Relaxed structures from a DFT study of CH3CH2CH2 adsorbed on Si-terminated Mo3Si(110)

They can include metastable forms and reference structures, such as a clean host or a free molecule. Learned potentials proposed many of the starting structures, and made any amorphous part.

A slab (C3H7Mo48Si24), relaxed in rev-vdW-DF2 with the first 32 atoms held:
82
Lattice="11.9807 0 0 -3.9936 11.2955 0 0 0 25" pbc="T T F"
Si 5.99 0 6
Si 9.984 1.412 6
Si 1.997 2.824 6
Si 5.99 4.236 6
Si -1.997 5.648 6
Si 1.997 7.06 6
Si 5.99 8.472 6
Si -1.997 9.884 6
Mo 0.499 0.706 6.865
Mo 3.494 0.706 6.865
Mo -0.499 3.53 6.865
Mo 8.486 3.53 6.865
Mo 4.493 6.354 6.865
Mo 7.488 6.354 6.865
Mo 0.499 9.178 6.865
Mo 3.494 9.178 6.865
Mo 7.987 0.706 7.729
Mo 5.99 2.118 7.729
Mo 3.994 3.53 7.729
Mo 1.997 4.942 7.729
Mo 0 6.354 7.729
Mo -1.997 7.766 7.729
Mo 7.987 9.178 7.729
Mo 5.99 10.589 7.729
Mo 1.498 2.118 8.594
Mo 10.483 2.118 8.594
Mo 6.489 4.942 8.594
Mo 9.485 4.942 8.594
Mo 2.496 7.766 8.594
Mo 5.491 7.766 8.594
Mo -1.498 10.589 8.594
Mo 1.498 10.589 8.594
Si 0.009 0.011 9.437
Si 7.997 2.834 9.442
Si -0.015 4.224 9.436
Si 4 5.663 9.433
Si 7.98 7.049 9.433
Si 0.007 8.485 9.436
Si 3.985 9.866 9.438
Si 3.994 1.411 9.45
Mo 9.426 0.618 10.313
Mo 6.554 0.782 10.311
Mo 2.542 3.615 10.304
Mo 1.428 6.273 10.316
Mo -1.442 6.44 10.318
Mo -2.556 9.093 10.322
Mo 6.552 9.26 10.318
Mo 5.449 3.468 10.354
Mo 6.001 6.356 11.142
Mo 1.992 0.703 11.161
Mo 0.001 2.118 11.16
Mo 9.979 3.53 11.161
Mo 7.985 4.951 11.155
Mo 3.995 7.76 11.159
Mo 1.997 9.177 11.162
Mo -0.001 10.583 11.162
Mo 4.435 2.038 12.05
Mo 7.534 2.191 12.098
Mo 0.452 4.874 12.105
Mo 3.534 5.002 12.058
Mo 8.439 7.698 12.11
Mo -0.455 7.826 12.107
Mo 4.444 10.519 12.099
Mo 7.533 10.645 12.111
Si 6.037 0.076 12.69
Si 9.945 1.337 12.668
Si 2.051 2.89 12.687
Si -1.951 5.707 12.686
Si 1.954 6.991 12.683
Si 6.032 8.53 12.686
Si -2.043 9.816 12.691
Si 5.982 4.239 12.837
H 8.014 2.64 14.369
C 6.051 4.65 14.728
H 5.706 5.693 14.821
H 8.164 5.094 14.897
H 5.292 4.008 15.209
C 7.871 3.015 15.412
C 7.409 4.464 15.402
H 7.136 2.349 15.89
H 8.846 2.886 15.906
H 7.351 4.83 16.443

A slab (C3H7Mo48Si24), relaxed in rev-vdW-DF2 with the first 32 atoms held:
82
Lattice="11.9807 0 0 -3.9936 11.2955 0 0 0 25" pbc="T T F"
Si 5.99 0 6
Si 9.984 1.412 6
Si 1.997 2.824 6
Si 5.99 4.236 6
Si -1.997 5.648 6
Si 1.997 7.06 6
Si 5.99 8.472 6
Si -1.997 9.884 6
Mo 0.499 0.706 6.865
Mo 3.494 0.706 6.865
Mo -0.499 3.53 6.865
Mo 8.486 3.53 6.865
Mo 4.493 6.354 6.865
Mo 7.488 6.354 6.865
Mo 0.499 9.178 6.865
Mo 3.494 9.178 6.865
Mo 7.987 0.706 7.729
Mo 5.99 2.118 7.729
Mo 3.994 3.53 7.729
Mo 1.997 4.942 7.729
Mo 0 6.354 7.729
Mo -1.997 7.766 7.729
Mo 7.987 9.178 7.729
Mo 5.99 10.589 7.729
Mo 1.498 2.118 8.594
Mo 10.483 2.118 8.594
Mo 6.489 4.942 8.594
Mo 9.485 4.942 8.594
Mo 2.496 7.766 8.594
Mo 5.491 7.766 8.594
Mo -1.498 10.589 8.594
Mo 1.498 10.589 8.594
Si 3.984 1.401 9.435
Si 7.994 2.842 9.437
Si -0.008 4.223 9.437
Si 4 5.657 9.432
Si 7.982 7.048 9.442
Si 0.013 8.485 9.438
Si 3.982 9.872 9.434
Si 0.002 0 9.45
Mo 9.419 0.633 10.306
Mo 6.544 0.798 10.317
Mo 5.429 3.449 10.32
Mo 2.556 3.615 10.322
Mo 1.441 6.267 10.318
Mo -1.435 6.437 10.315
Mo -2.546 9.09 10.311
Mo 6.535 9.239 10.351
Mo 5.982 6.351 11.148
Mo 3.996 7.755 11.143
Mo 2.003 0.71 11.161
Mo 0.001 2.124 11.162
Mo 9.984 3.529 11.161
Mo 7.986 4.946 11.162
Mo 2.003 9.179 11.159
Mo 0.001 10.591 11.161
Mo 4.449 2.056 12.107
Mo 7.536 2.187 12.106
Mo 0.462 4.883 12.111
Mo 3.542 5.009 12.11
Mo 8.435 7.698 12.103
Mo -0.447 7.837 12.097
Mo 4.449 10.531 12.061
Mo 7.544 10.667 12.051
Si 6.041 0.064 12.683
Si 9.939 1.338 12.689
Si 2.045 2.891 12.691
Si 5.95 4.176 12.689
Si -1.942 5.711 12.674
Si 1.957 7.003 12.686
Si -2.05 9.817 12.687
Si 5.986 8.472 12.825
H 8.361 7.537 14.396
C 5.63 8.264 14.712
H 5.249 7.237 14.85
H 4.8 8.95 14.956
C 7.939 7.498 15.431
H 7.239 9.541 15.405
H 7.571 6.47 15.576
C 6.837 8.531 15.609
H 8.797 7.672 16.096
H 6.517 8.536 16.666

A slab (C3H7Mo48Si24), relaxed in rev-vdW-DF2 with the first 32 atoms held:
82
Lattice="11.9807 0 0 -3.9936 11.2955 0 0 0 25" pbc="T T F"
Si 5.99 0 6
Si 9.984 1.412 6
Si 1.997 2.824 6
Si 5.99 4.236 6
Si -1.997 5.648 6
Si 1.997 7.06 6
Si 5.99 8.472 6
Si -1.997 9.884 6
Mo 0.499 0.706 6.865
Mo 3.494 0.706 6.865
Mo -0.499 3.53 6.865
Mo 8.486 3.53 6.865
Mo 4.493 6.354 6.865
Mo 7.488 6.354 6.865
Mo 0.499 9.178 6.865
Mo 3.494 9.178 6.865
Mo 7.987 0.706 7.729
Mo 5.99 2.118 7.729
Mo 3.994 3.53 7.729
Mo 1.997 4.942 7.729
Mo 0 6.354 7.729
Mo -1.997 7.766 7.729
Mo 7.987 9.178 7.729
Mo 5.99 10.589 7.729
Mo 1.498 2.118 8.594
Mo 10.483 2.118 8.594
Mo 6.489 4.942 8.594
Mo 9.485 4.942 8.594
Mo 2.496 7.766 8.594
Mo 5.491 7.766 8.594
Mo -1.498 10.589 8.594
Mo 1.498 10.589 8.594
Si 0.001 0 9.45
Si 3.984 1.401 9.435
Si 7.994 2.841 9.436
Si -0.007 4.223 9.436
Si 4 5.658 9.433
Si 7.982 7.046 9.438
Si 0.015 8.484 9.438
Si 3.982 9.871 9.436
Mo 9.42 0.632 10.305
Mo 6.543 0.797 10.316
Mo 5.429 3.447 10.319
Mo 2.556 3.615 10.322
Mo 1.442 6.268 10.319
Mo -1.433 6.436 10.317
Mo -2.542 9.09 10.309
Mo 6.537 9.237 10.355
Mo 5.981 6.351 11.145
Mo 2.002 0.709 11.161
Mo 0.001 2.125 11.161
Mo 9.983 3.529 11.161
Mo 7.984 4.945 11.158
Mo 3.993 7.757 11.151
Mo 2.001 9.18 11.161
Mo 0 10.591 11.161
Mo 7.545 10.671 12.049
Mo 4.449 2.056 12.107
Mo 7.535 2.185 12.104
Mo 0.459 4.881 12.109
Mo 3.542 5.009 12.111
Mo 8.444 7.698 12.08
Mo -0.447 7.837 12.103
Mo 4.449 10.531 12.071
Si 6.04 0.065 12.683
Si 9.939 1.34 12.686
Si 2.045 2.891 12.691
Si 5.948 4.177 12.687
Si -1.946 5.711 12.677
Si 1.953 7 12.688
Si -2.052 9.816 12.689
Si 5.961 8.485 12.825
H 8.127 7.645 14.568
H 7.069 6.224 14.651
C 6.004 8.107 14.709
H 5.06 7.623 15.012
C 7.21 7.235 15.067
H 6.062 9.079 15.229
C 7.496 7.154 16.565
H 8.364 6.511 16.773
H 7.701 8.151 16.983
H 6.628 6.737 17.099

A slab (C3H7Mo48Si24), relaxed in rev-vdW-DF2 with the first 32 atoms held:
82
Lattice="11.9807 0 0 -3.9936 11.2955 0 0 0 25" pbc="T T F"
Si 5.99 0 6
Si 9.984 1.412 6
Si 1.997 2.824 6
Si 5.99 4.236 6
Si -1.997 5.648 6
Si 1.997 7.06 6
Si 5.99 8.472 6
Si -1.997 9.884 6
Mo 0.499 0.706 6.865
Mo 3.494 0.706 6.865
Mo -0.499 3.53 6.865
Mo 8.486 3.53 6.865
Mo 4.493 6.354 6.865
Mo 7.488 6.354 6.865
Mo 0.499 9.178 6.865
Mo 3.494 9.178 6.865
Mo 7.987 0.706 7.729
Mo 5.99 2.118 7.729
Mo 3.994 3.53 7.729
Mo 1.997 4.942 7.729
Mo 0 6.354 7.729
Mo -1.997 7.766 7.729
Mo 7.987 9.178 7.729
Mo 5.99 10.589 7.729
Mo 1.498 2.118 8.594
Mo 10.483 2.118 8.594
Mo 6.489 4.942 8.594
Mo 9.485 4.942 8.594
Mo 2.496 7.766 8.594
Mo 5.491 7.766 8.594
Mo -1.498 10.589 8.594
Mo 1.498 10.589 8.594
Si 0.012 0.012 9.433
Si 3.979 1.398 9.438
Si 7.993 2.836 9.442
Si -0.008 4.226 9.433
Si 4.001 5.66 9.437
Si 7.981 7.042 9.436
Si 0.01 8.483 9.436
Si 3.992 9.884 9.45
Mo 6.539 0.793 10.311
Mo 5.428 3.446 10.312
Mo 2.553 3.616 10.318
Mo 1.437 6.269 10.322
Mo -1.435 6.435 10.318
Mo -2.549 9.085 10.316
Mo 6.555 9.25 10.304
Mo 9.44 0.645 10.353
Mo -0.002 2.129 11.142
Mo 1.99 0.705 11.159
Mo 9.993 3.531 11.155
Mo 7.988 4.937 11.16
Mo 5.99 6.356 11.16
Mo 3.992 7.76 11.161
Mo 1.991 9.175 11.162
Mo -0.001 10.589 11.162
Mo 4.437 10.509 12.049
Mo 4.442 2.048 12.098
Mo 7.54 2.186 12.097
Mo 0.451 4.875 12.11
Mo 3.531 5.003 12.111
Mo 8.438 7.698 12.105
Mo -0.457 7.827 12.108
Mo 7.531 10.647 12.059
Si 6.046 0.069 12.69
Si 2.037 2.883 12.685
Si 5.932 4.175 12.668
Si -1.957 5.711 12.686
Si 1.948 6.994 12.691
Si 6.034 8.544 12.687
Si -2.048 9.82 12.682
Si 9.988 1.406 12.837
H 7.785 2.772 14.362
C 10.343 1.617 14.728
H -0.539 1.646 14.827
H 10.04 3.755 14.883
H 9.995 0.687 15.213
C 8.186 2.775 15.405
C 9.705 2.834 15.394
H 7.809 1.861 15.89
H 7.732 3.652 15.89
H 10.07 2.913 16.434

A slab (C3H7Mo48Si24), relaxed in rev-vdW-DF2 with the first 32 atoms held:
82
Lattice="11.9807 0 0 -3.9936 11.2955 0 0 0 25" pbc="T T F"
Si 5.99 0 6
Si 9.984 1.412 6
Si 1.997 2.824 6
Si 5.99 4.236 6
Si -1.997 5.648 6
Si 1.997 7.06 6
Si 5.99 8.472 6
Si -1.997 9.884 6
Mo 0.499 0.706 6.865
Mo 3.494 0.706 6.865
Mo -0.499 3.53 6.865
Mo 8.486 3.53 6.865
Mo 4.493 6.354 6.865
Mo 7.488 6.354 6.865
Mo 0.499 9.178 6.865
Mo 3.494 9.178 6.865
Mo 7.987 0.706 7.729
Mo 5.99 2.118 7.729
Mo 3.994 3.53 7.729
Mo 1.997 4.942 7.729
Mo 0 6.354 7.729
Mo -1.997 7.766 7.729
Mo 7.987 9.178 7.729
Mo 5.99 10.589 7.729
Mo 1.498 2.118 8.594
Mo 10.483 2.118 8.594
Mo 6.489 4.942 8.594
Mo 9.485 4.942 8.594
Mo 2.496 7.766 8.594
Mo 5.491 7.766 8.594
Mo -1.498 10.589 8.594
Mo 1.498 10.589 8.594
Si 0.008 0.013 9.437
Si 3.987 1.394 9.438
Si 7.997 2.836 9.436
Si 4.007 5.66 9.434
Si 7.973 7.048 9.438
Si 0.006 8.488 9.434
Si 3.987 9.874 9.434
Si 0.001 4.237 9.455
Mo 9.425 0.622 10.323
Mo 6.552 0.788 10.319
Mo 5.438 3.439 10.316
Mo 2.561 3.602 10.304
Mo -1.45 6.439 10.304
Mo -2.564 9.097 10.316
Mo 6.546 9.265 10.319
Mo 1.454 6.293 10.354
Mo 3.992 7.776 11.148
Mo 2.006 9.178 11.145
Mo 1.996 0.705 11.162
Mo -0.001 2.113 11.164
Mo 9.98 3.527 11.163
Mo 7.987 4.941 11.162
Mo 5.987 6.354 11.16
Mo 0.002 10.586 11.161
Mo 4.446 2.051 12.105
Mo 7.531 2.179 12.109
Mo 0.454 4.879 12.066
Mo 3.535 5.005 12.063
Mo 8.439 7.699 12.106
Mo -0.454 7.823 12.067
Mo 4.445 10.522 12.11
Mo 7.531 10.649 12.11
Si 6.032 0.06 12.687
Si 9.937 1.345 12.692
Si 2.043 2.896 12.685
Si 5.939 4.173 12.682
Si -1.946 5.716 12.683
Si 6.032 8.53 12.688
Si -2.038 9.814 12.683
Si 2.004 7.053 12.844
C 2.216 7.454 14.719
H 2.55 8.505 14.743
H 0.53 5.202 14.919
H 0.072 7.703 15
H 3.04 6.843 15.128
C 0.934 7.257 15.539
C 0.64 5.792 15.847
H 1.465 5.339 16.42
H -0.288 5.676 16.425
H 1.013 7.822 16.484
